Relaxed surfaces of CaMg4Pd2 (P42/mnm)

Miller indices refer to the conventional cell with roughly a = 8.1 Å, c = 4.5 Å. A slab's termination, or an adsorbate's site, needn't be the most stable one. Unless it was free, the lattice is the bulk crystal's, which may come from another functional.

A (211) slab with CO added as an adsorbate (1 C, 6 Ca, 24 Mg, 1 O and 12 Pd atoms), relaxed in RPBE with the first 23 atoms held:
44
Lattice="9.4653 0 0 -4.2559 11.485 0 0 0 22.6882" pbc="T T F"
Mg 1.671 11.123 6.161
Mg 3.722 8.665 6.613
Pd 4.566 1.817 6.854
Mg 2.269 3.309 6.881
Pd 0.055 1.801 7.09
Mg 1.738 6.456 7.081
Mg -0.568 4.442 7.226
Mg -1.276 7.646 7.254
Ca -1.806 11.248 7.492
Ca 5.187 5.43 7.563
Pd 1.131 9.008 7.698
Mg 6.974 2.305 7.832
Pd 5.887 8.747 8.193
Mg 4.256 11.089 8.279
Pd 2.598 4.912 9.217
Mg 1.278 11.372 9.202
Mg 3.906 2.517 9.278
Pd 7.288 4.548 9.485
Mg 0.117 6.116 9.701
Mg -0.522 9.163 9.942
Ca 0.477 2.414 10.094
Ca 3.081 8.157 10.094
Mg 6.685 7.151 10.246
Mg -3.415 10.2 10.476
Pd 3.137 0.284 10.689
Mg 4.874 4.957 10.945
Mg 6.486 2.338 10.969
Pd 3.56 11.393 10.973
Mg 1.911 5.221 11.894
Pd 0.274 7.561 11.996
Mg 3.44 2.516 12.319
Pd 5.033 7.266 12.498
Ca 0.966 10.872 12.633
Ca -1.513 5.041 12.68
Mg 1.524 0.372 12.946
Mg -2.032 8.639 12.948
Pd 0.894 3.02 13.065
Mg 4.427 9.827 13.08
Mg 8.172 1.491 13.285
Pd 5.79 2.778 13.614
Mg 2.443 7.618 13.58
Mg 4.502 5.115 13.972
C 5.64 2.254 15.474
O 5.574 1.949 16.595

A (211) slab (6 Ca, 24 Mg and 12 Pd atoms), relaxed in RPBE with the first 23 atoms held:
42
Lattice="9.4653 0 0 -4.2559 11.485 0 0 0 22.6882" pbc="T T F"
Mg 1.671 11.123 6.161
Mg 3.722 8.665 6.613
Pd 4.566 1.817 6.854
Mg 2.269 3.309 6.881
Pd 0.055 1.801 7.09
Mg 1.738 6.456 7.081
Mg -0.568 4.442 7.226
Mg -1.276 7.646 7.254
Ca -1.806 11.248 7.492
Ca 5.187 5.43 7.563
Pd 1.131 9.008 7.698
Mg 6.974 2.305 7.832
Pd 5.887 8.747 8.193
Mg 4.256 11.089 8.279
Pd 2.598 4.912 9.217
Mg 1.278 11.372 9.202
Mg 3.906 2.517 9.278
Pd 7.288 4.548 9.485
Mg 0.117 6.116 9.701
Mg -0.522 9.163 9.942
Ca 0.477 2.414 10.094
Ca 3.081 8.157 10.094
Mg 6.685 7.151 10.246
Mg -3.416 10.192 10.481
Pd 3.136 0.286 10.695
Mg 6.52 2.315 10.907
Mg 4.889 4.946 10.978
Pd 3.576 11.403 10.976
Mg 1.914 5.231 11.904
Pd 0.28 7.572 11.992
Mg 3.441 2.529 12.334
Pd 5.031 7.307 12.487
Ca 0.976 10.879 12.616
Ca -1.494 5.066 12.692
Mg 1.51 0.391 12.935
Mg -2.025 8.665 12.939
Pd 0.889 3.029 13.071
Mg 4.423 9.858 13.107
Mg 8.143 1.52 13.314
Pd 5.848 3.013 13.334
Mg 2.434 7.65 13.58
Mg 4.49 5.197 14.024
